Relaxed structures from a DFT study of Al on Si's site next to Mg on Si's site in SiO2 (P3221)

They can include metastable forms, forms that only their symmetry keeps from distorting, and reference structures, such as a clean host or a free molecule. Many lattices were held, and may come from another functional. Learned potentials proposed many of the starting structures, and made any amorphous part.

A supercell with the defect (1 Al, 1 Mg, 48 O and 22 Si atoms, charge -1), relaxed in r2SCAN:
72
Lattice="0 -8.5203 -5.416 0 8.5203 -5.416 9.8384 0 -5.416" pbc="T T T"
Al 8.84 1.598 -14.57
O 8.079 0.299 -13.807
O 8.727 3.041 -13.61
O 6.16 -1.283 -13.188
Si 9.598 4.094 -12.786
Si 7.129 -0.114 -12.61
Si 9.742 -4.265 -12.526
O 8.585 5.073 -11.976
O 8.788 -3.112 -11.925
O 6.235 1.061 -11.949
O 5.687 3.579 -11.568
O 8.025 -0.666 -11.373
O 3.186 -0.52 -11.385
O 8.038 -6.715 -10.856
Si 6.23 2.244 -10.856
Si 8.709 6.251 -10.89
Si 8.633 -2.009 -10.756
Si 3.774 -1.93 -10.847
O 7.714 2.505 -10.259
O 2.886 2.594 -10.255
O 5.21 -1.639 -10.141
O 7.563 6.104 -9.771
O 2.836 -2.55 -9.674
O 7.64 -2.528 -9.578
O 0.639 1.453 -9.623
O 5.297 1.848 -9.591
O 5.288 -6.566 -9.349
Si 8.73 2.088 -9.074
Si 6.106 6.351 -9.124
Si 1.382 -2.379 -9.005
Si 6.184 -2.17 -8.962
Si 3.807 2.102 -9.015
O 5.406 4.955 -8.747
O 3.279 0.701 -8.409
O 8.222 0.736 -8.355
O 5.579 -3.525 -8.338
O 1.022 -3.667 -8.11
O 1.358 -1.083 -8.049
O 8.809 3.26 -7.972
O 3.612 -5.308 -7.828
O 6.374 -1.018 -7.797
O 3.819 3.182 -7.812
Si 2.277 0.03 -7.339
Si 4.75 4.445 -7.341
Si 4.67 -4.263 -7.206
Si 7.537 -0.076 -7.168
O 1.434 -7.245 -6.694
O 3.774 5.591 -6.698
O 1.315 1.09 -6.62
O 3.811 -3.128 -6.458
O 8.603 -0.896 -6.315
O 5.878 4.128 -6.304
O 3.173 -0.62 -6.173
O 0.763 3.538 -6.213
O 6.905 0.967 -6.005
O 0.635 -4.956 -5.852
Si 1.337 2.229 -5.476
Si 1.401 -6.308 -5.376
Si 3.716 -1.916 -5.408
Mg 6.302 2.73 -5.234
O 5.164 -1.492 -4.834
O 2.79 2.454 -4.819
O 0.305 6.297 -4.767
O 0.237 -1.679 -4.698
O 0.339 1.786 -4.281
O 2.717 -2.383 -4.23
Si 1.263 -2.203 -3.56
Si 3.775 2.047 -3.561
O 0.719 -3.587 -2.962
O 3.254 0.61 -2.989
O 1.36 -1.109 -2.38
Si 2.324 0.048 -1.808

A supercell with the defect (1 Al, 1 Mg, 48 O and 22 Si atoms, charge -1), relaxed in HSE06:
72
Lattice="0 -8.5203 -5.416 0 8.5203 -5.416 9.8384 0 -5.416" pbc="T T T"
Al 8.84 1.604 -14.568
O 8.096 0.308 -13.79
O 8.726 3.052 -13.621
O 6.167 -1.269 -13.199
Si 9.596 4.093 -12.788
Si 7.14 -0.115 -12.608
Si 9.754 -4.263 -12.524
O 8.586 5.059 -11.966
O 8.802 -3.122 -11.905
O 6.255 1.06 -11.944
O 5.681 3.565 -11.573
O 8.021 -0.684 -11.374
O 3.209 -0.533 -11.4
Si 6.229 2.24 -10.854
Si 8.703 6.25 -10.898
O 8.017 -6.736 -10.844
Si 3.778 -1.94 -10.846
Si 8.628 -2.018 -10.746
O 7.7 2.518 -10.244
O 2.883 2.593 -10.246
O 5.199 -1.647 -10.121
O 7.543 6.129 -9.796
O 2.817 -2.551 -9.693
O 7.628 -2.534 -9.578
O 0.636 1.462 -9.622
O 5.29 1.837 -9.601
O 5.267 -6.555 -9.367
Si 8.722 2.1 -9.071
Si 6.097 6.37 -9.132
Si 1.374 -2.371 -9.009
Si 6.182 -2.17 -8.952
Si 3.81 2.103 -9.015
O 5.405 4.974 -8.754
O 3.282 0.711 -8.399
O 5.583 -3.519 -8.321
O 8.209 0.758 -8.344
O 1.025 -3.647 -8.1
O 1.364 -1.07 -8.067
O 8.824 3.273 -7.977
O 3.612 -5.296 -7.835
O 6.381 -1.014 -7.799
O 3.839 3.185 -7.82
Si 4.771 4.443 -7.351
Si 2.279 0.03 -7.343
Si 4.672 -4.264 -7.203
Si 7.543 -0.078 -7.168
O 1.447 -7.262 -6.676
O 3.8 5.572 -6.683
O 1.319 1.079 -6.611
O 3.821 -3.136 -6.444
O 8.617 -0.913 -6.345
O 5.911 4.106 -6.341
O 3.17 -0.636 -6.189
O 0.76 3.523 -6.226
O 6.934 0.945 -5.98
O 0.651 -4.967 -5.865
Si 1.325 2.223 -5.478
Si 1.405 -6.313 -5.373
Si 3.707 -1.919 -5.409
Mg 6.288 2.716 -5.252
O 5.141 -1.475 -4.825
O 2.768 2.456 -4.81
O 0.284 6.295 -4.755
O 0.219 -1.673 -4.676
O 0.318 1.785 -4.293
O 2.697 -2.385 -4.244
Si 1.257 -2.199 -3.556
Si 3.763 2.057 -3.564
O 0.714 -3.576 -2.951
O 3.255 0.624 -2.983
O 1.378 -1.108 -2.381
Si 2.339 0.045 -1.805

A supercell with the defect (1 Al, 1 Mg, 48 O and 22 Si atoms, charge -1), relaxed in PBEsol:
72
Lattice="0 -8.5203 -5.416 0 8.5203 -5.416 9.8384 0 -5.416" pbc="T T T"
Al 8.836 1.584 -14.578
O 8.073 0.269 -13.828
O 8.702 3.032 -13.614
O 6.145 -1.306 -13.168
Si 9.584 4.093 -12.796
Si 7.121 -0.119 -12.613
Si 9.733 -4.271 -12.527
O 6.214 1.068 -11.972
O 8.564 5.094 -12.005
O 8.779 -3.096 -11.946
O 5.683 3.599 -11.561
O 8.023 -0.642 -11.357
O 3.186 -0.503 -11.371
O 8.031 -6.699 -10.86
Si 6.229 2.248 -10.864
Si 8.714 6.254 -10.889
Si 8.641 -2 -10.759
Si 3.781 -1.924 -10.846
Mg 6.318 -5.727 -10.605
O 7.729 2.51 -10.286
O 2.893 2.614 -10.254
O 5.229 -1.618 -10.152
O 2.862 -2.559 -9.655
O 7.584 6.078 -9.747
O 7.66 -2.536 -9.567
O 0.65 1.432 -9.612
O 5.311 1.84 -9.582
O 5.303 -6.565 -9.333
Si 8.727 2.08 -9.08
Si 6.112 6.338 -9.122
Si 1.391 -2.393 -9.002
Si 6.191 -2.172 -8.963
Si 3.812 2.099 -9.009
O 5.391 4.935 -8.767
O 5.583 -3.552 -8.372
O 3.282 0.68 -8.424
O 8.208 0.716 -8.375
O 1.03 -3.699 -8.12
O 1.345 -1.101 -8.028
O 8.782 3.253 -7.966
O 3.586 -5.313 -7.821
O 6.36 -1.033 -7.773
O 3.823 3.162 -7.78
Si 2.271 0.031 -7.338
Si 4.75 4.449 -7.335
Si 4.662 -4.262 -7.219
Si 7.523 -0.068 -7.156
O 1.428 -7.23 -6.709
O 3.752 5.598 -6.709
O 1.289 1.105 -6.644
O 3.805 -3.098 -6.493
O 8.606 -0.866 -6.284
O 5.894 4.174 -6.29
O 0.745 3.556 -6.198
O 3.171 -0.585 -6.146
O 6.896 1.002 -6.003
O 0.616 -4.949 -5.83
Si 1.334 2.234 -5.479
Si 1.401 -6.307 -5.371
Si 3.728 -1.903 -5.41
O 5.192 -1.48 -4.848
O 2.803 2.461 -4.838
O 0.329 6.29 -4.787
O 0.26 -1.667 -4.716
O 0.353 1.773 -4.266
O 2.74 -2.395 -4.219
Si 1.272 -2.21 -3.563
Si 3.776 2.043 -3.565
O 0.722 -3.61 -2.986
O 3.252 0.59 -3.009
O 1.346 -1.123 -2.364
Si 2.321 0.047 -1.809

A supercell with the defect (1 Al, 1 Mg, 48 O and 22 Si atoms, charge -1), relaxed in RPBE:
72
Lattice="0 -8.5203 -5.416 0 8.5203 -5.416 9.8384 0 -5.416" pbc="T T T"
Al 8.823 1.591 -14.583
O 8.072 0.259 -13.841
O 8.662 3.047 -13.615
O 6.148 -1.324 -13.155
Si 9.576 4.101 -12.806
Si 7.12 -0.119 -12.617
Si 9.716 -4.275 -12.542
O 8.767 -3.083 -11.971
O 6.196 1.069 -11.984
O 8.57 5.135 -12.027
O 5.688 3.614 -11.554
O 8.043 -0.613 -11.355
O 3.178 -0.498 -11.369
O 8.009 -6.649 -10.866
Si 3.776 -1.927 -10.851
Si 6.231 2.247 -10.866
Si 8.719 6.273 -10.878
Si 8.655 -1.986 -10.772
Mg 6.325 -5.65 -10.518
O 7.744 2.507 -10.307
O 5.233 -1.611 -10.167
O 2.898 2.618 -10.247
O 7.623 6.023 -9.706
O 2.875 -2.57 -9.643
O 7.677 -2.529 -9.569
O 0.642 1.442 -9.611
O 5.325 1.828 -9.572
O 5.305 -6.598 -9.316
Si 8.725 2.065 -9.083
Si 6.135 6.305 -9.107
Si 1.394 -2.396 -9.002
Si 6.195 -2.172 -8.974
Si 3.818 2.083 -9
O 5.4 4.902 -8.758
O 5.605 -3.582 -8.404
O 3.287 0.65 -8.433
O 8.209 0.682 -8.397
O 1.004 -3.731 -8.169
O 1.352 -1.134 -7.979
O 8.747 3.236 -7.956
O 3.582 -5.319 -7.816
O 6.329 -1.034 -7.77
O 3.822 3.133 -7.752
Si 2.281 0.022 -7.319
Si 4.743 4.437 -7.318
Si 4.667 -4.261 -7.23
Si 7.488 -0.048 -7.154
O 1.407 -7.23 -6.711
O 3.721 5.59 -6.718
O 1.284 1.103 -6.646
O 3.812 -3.072 -6.529
O 5.884 4.208 -6.256
O 8.55 -0.826 -6.23
O 0.734 3.564 -6.196
O 3.204 -0.553 -6.113
O 6.844 1.075 -6.056
O 0.625 -4.927 -5.836
Si 1.336 2.241 -5.479
Si 1.4 -6.297 -5.371
Si 3.756 -1.898 -5.41
O 5.236 -1.503 -4.854
O 2.815 2.48 -4.852
O 0.354 6.345 -4.807
O 0.289 -1.666 -4.744
O 0.367 1.77 -4.252
O 2.767 -2.408 -4.219
Si 1.286 -2.224 -3.576
Si 3.773 2.031 -3.567
O 0.735 -3.638 -3.015
O 3.231 0.574 -3.024
O 1.325 -1.141 -2.361
Si 2.3 0.04 -1.811
